Relaxed surfaces of In2SbAs (R3m)

Miller indices refer to the conventional cell with roughly a = 4.5 Å, c = 22.2 Å. A slab's termination, or an adsorbate's site, needn't be the most stable one. Unless it was free, the lattice is the bulk crystal's, which may come from another functional.

A (11-20) slab (7 As, 14 In and 7 Sb atoms), relaxed in r2SCAN+rVV10:
28
Lattice="7.7312 0 0 -2.5698 7.28 0 0 0 27.7119" pbc="T T F"
Sb 5.128 4.413 6.693
As 2.593 0.851 7.114
In -2.3 7.042 7.58
In 2.732 3.395 7.805
In 6.329 3.727 9.175
Sb 6.249 0.936 9.37
In 1.019 7.271 9.418
As 1.093 4.585 9.504
Sb 4.992 4.537 11.543
In 7.664 0.049 11.619
As 2.419 0.925 11.656
In 2.309 3.612 11.692
Sb 6.255 0.902 13.856
In 6.335 3.686 13.856
As 1.096 4.573 13.856
In 1.021 7.258 13.856
In 2.309 3.612 16.02
In 7.664 0.049 16.093
As 2.419 0.925 16.056
Sb 4.992 4.537 16.169
As 1.093 4.585 18.208
Sb 6.249 0.936 18.342
In 1.019 7.271 18.294
In 6.329 3.727 18.537
In 2.732 3.395 19.906
In -2.3 7.042 20.132
As 2.593 0.851 20.598
Sb 5.128 4.413 21.019

A (01-18) slab (7 As, 14 In and 7 Sb atoms), relaxed in r2SCAN+rVV10 with the first 12 atoms held:
28
Lattice="4.4573 0 0 0 12.6138 0 0 0 27.8979" pbc="T T F"
In 0 12.513 11.632
Sb 2.229 4.68 11.703
As 2.229 11 11.723
In 0 6.328 11.804
Sb 0 1.53 13.934
In 2.229 9.363 13.863
In 2.229 3.178 14.035
As 0 7.85 13.954
In 0 6.213 16.094
As 2.229 4.7 16.185
Sb 2.229 10.993 16.165
In 0 0.027 16.266
Sb 2.229 10.903 6.865
As 2.229 4.373 7.126
In 0 12.303 7.725
In 0 5.638 7.825
In 2.229 3.022 9.403
In 2.229 9.623 9.416
As 0 1.544 9.545
Sb 0 7.913 9.475
As 0 1.677 18.311
In 2.229 3.162 18.393
Sb 0 7.814 18.454
In 2.229 9.52 18.581
In 0 12.274 19.99
In 0 5.687 20.246
As 2.229 11.061 20.744
Sb 2.229 4.226 21.033

A (10-11) slab (8 As, 16 In and 8 Sb atoms), relaxed in r2SCAN+rVV10 with the first 12 atoms held:
32
Lattice="7.7312 0 0 2.5698 8.5362 0 0 0 28.0986" pbc="T T F"
In 4.953 3.164 11.462
In 6.238 7.432 11.462
As 3.77 1.192 12.868
As 5.055 5.461 12.868
In 1.286 1.94 13.326
In 2.571 6.208 13.326
Sb 7.613 0.035 14.773
Sb 8.898 4.304 14.773
In 4.953 0.836 15.263
In 6.238 5.104 15.263
As 5.055 3.133 16.669
As 6.34 7.401 16.669
Sb 7.878 5.44 6.78
Sb 8.689 8.211 6.802
In 4.062 0.973 8.194
In 5.465 5.458 8.206
As 3.787 3.519 9.025
In 8.92 4.383 9.244
As 4.846 7.834 9.194
In 7.409 0.01 9.345
Sb 7.635 2.396 10.803
Sb 8.89 6.582 10.968
In 2.58 3.821 17.167
In 3.848 8.182 17.176
Sb 2.472 6.192 18.616
Sb 1.075 2.031 18.662
In 6.059 2.829 19.147
In 7.563 7.053 19.091
In 2.718 0.692 20.474
In 4.505 6.503 20.522
As 5.28 0.752 20.582
As 6.583 5 20.564

A (11-26) slab (7 As, 14 In and 7 Sb atoms), relaxed in r2SCAN+rVV10 with the first 12 atoms held:
28
Lattice="7.7203 0 0 2.5734 8.545 0 0 0 26.2881" pbc="T T F"
Sb 5.147 0.688 10.973
As 6.434 4.981 10.985
In 3.86 5.664 11.403
In 2.573 1.571 11.512
As 2.573 3.819 12.887
Sb 3.86 8.071 12.874
In 7.72 4.501 13.304
In 6.434 0.408 13.414
As 6.434 2.656 14.788
Sb 7.72 6.908 14.776
In 3.86 3.339 15.205
In 5.147 7.791 15.315
Sb 5.6 4.005 6.897
As 6.263 6.589 7.115
In 3.075 3.869 8.038
In 4.213 7.734 8.22
Sb 1.295 1.893 8.951
As 2.39 6.124 9.175
In 6.303 2.834 9.456
In 7.51 6.826 9.481
As 2.466 1.569 16.588
Sb 3.873 5.709 16.712
In 7.586 2.304 17.211
In 9.025 6.629 17.346
In 4.055 0.341 18.314
In 5.901 6.126 18.612
As 6.605 0.375 18.705
Sb 8.07 4.468 18.98
